Relaxed surfaces of TlTaO3 (Pm-3m)

Miller indices refer to the conventional cell with roughly a = 4.0 Å. A slab's termination, or an adsorbate's site, needn't be the most stable one. Unless it was free, the lattice is the bulk crystal's, which may come from another functional.

A (211) slab (21 O, 7 Ta and 7 Tl atoms), relaxed in PBEsol with the first 13 atoms held:
35
Lattice="5.7042 0 0 0 6.9862 0 0 0 26.4267" pbc="T T F"
Ta 0 1.164 11.567
Tl 0 4.657 11.567
O 2.852 4.657 11.567
O 1.426 0 12.39
O 4.278 0 12.39
O 0 2.329 13.213
Tl 2.852 2.329 13.213
Ta 2.852 5.822 13.213
O 1.426 4.657 14.037
O 4.278 4.657 14.037
Tl 0 0 14.86
O 2.852 0 14.86
Ta 0 3.493 14.86
O 5.628 6.356 7.048
Tl 5.33 1.873 7.315
O 2.99 2.118 8.386
Ta 0.008 5.563 8.647
O 1.505 4.459 8.881
O 4.211 4.505 8.949
Ta 2.851 3.253 9.788
Tl 2.838 6.891 9.824
O 5.686 0.043 9.861
O 1.415 2.25 10.719
O 4.31 2.282 10.771
O 1.415 2.407 15.708
O 4.31 2.375 15.655
Ta 2.851 1.405 16.639
O 5.686 4.615 16.565
Tl 2.838 4.752 16.603
O 1.505 0.198 17.546
O 4.211 0.152 17.478
Ta 0.008 6.081 17.78
O 2.99 2.539 18.041
Tl 5.33 2.785 19.112
O 5.628 5.288 19.379

A (210) slab (36 O, 12 Ta and 12 Tl atoms), relaxed in PBEsol with the first 24 atoms held:
60
Lattice="8.067 0 0 0 9.0192 0 0 0 25.723" pbc="T T F"
Tl 0 1.804 11.058
Tl 4.033 1.804 11.058
O 2.017 6.313 11.058
O 6.05 6.313 11.058
O 2.017 0 11.96
O 6.05 0 11.96
O 0 4.51 11.96
Ta 2.017 4.51 11.96
O 4.033 4.51 11.96
Ta 6.05 4.51 11.96
O 2.017 2.706 12.862
O 6.05 2.706 12.862
Tl 0 7.215 12.862
Tl 4.033 7.215 12.862
O 0 0.902 13.763
Ta 2.017 0.902 13.763
O 4.033 0.902 13.763
Ta 6.05 0.902 13.763
O 2.017 5.412 13.763
O 6.05 5.412 13.763
Tl 0 3.608 14.665
Tl 4.033 3.608 14.665
O 2.017 8.117 14.665
O 6.05 8.117 14.665
O 1.277 3.109 7.278
O 6.778 3.124 7.274
Tl 4.036 6.25 7.255
Tl 0.012 8.832 7.371
O 4.029 2.836 7.893
Tl 0.003 5.332 8.371
O 2.05 7.176 8.37
O 6.011 7.174 8.371
Ta 2.289 2.59 8.611
Ta 5.772 2.594 8.608
O 1.923 0.815 9.074
O 6.138 0.819 9.068
O 1.984 3.727 10.095
O 6.081 3.726 10.096
Ta 2.07 7.946 10.052
Ta 6.059 7.946 10.051
O 8.062 8.104 10.06
O 4.032 8.171 10.126
O 2.048 1.685 15.627
O 6.017 1.684 15.628
O 8.066 6.26 15.597
O 4.028 6.327 15.663
Ta 2.025 6.485 15.672
Ta 6.104 6.485 15.671
O 5.957 4.597 16.649
O 2.105 4.593 16.655
Ta 1.739 2.817 17.115
Ta 6.323 2.822 17.112
Tl 4.037 0.08 17.352
O 1.977 7.256 17.352
O 6.084 7.255 17.353
O 8.063 2.575 17.83
O 2.745 2.288 18.449
O 5.31 2.302 18.445
Tl 4.046 5.598 18.352
Tl 0.003 8.181 18.468

A (110) slab (15 O, 5 Ta and 5 Tl atoms), relaxed in PBEsol with the first 13 atoms held:
25
Lattice="4.0335 0 0 0 5.7042 0 0 0 29.1606" pbc="T T F"
Tl 0 0 11.728
O 0 2.852 11.728
Ta 2.017 2.852 11.728
O 2.017 1.426 13.154
O 2.017 4.278 13.154
O 0 0 14.58
Ta 2.017 0 14.58
Tl 0 2.852 14.58
O 2.017 1.426 16.006
O 2.017 4.278 16.006
Tl 0 0 17.432
O 0 2.852 17.432
Ta 2.017 2.852 17.432
Tl 0 0.947 6.322
O 2.017 5.673 7.245
O 0 0.096 8.998
Ta 2.017 5.702 9.116
O 2.017 4.178 10.234
O 2.017 1.519 10.269
O 2.017 1.519 18.891
O 2.017 4.178 18.926
Ta 2.017 5.702 20.044
O 0 0.096 20.162
O 2.017 5.673 21.916
Tl 0 0.947 22.838
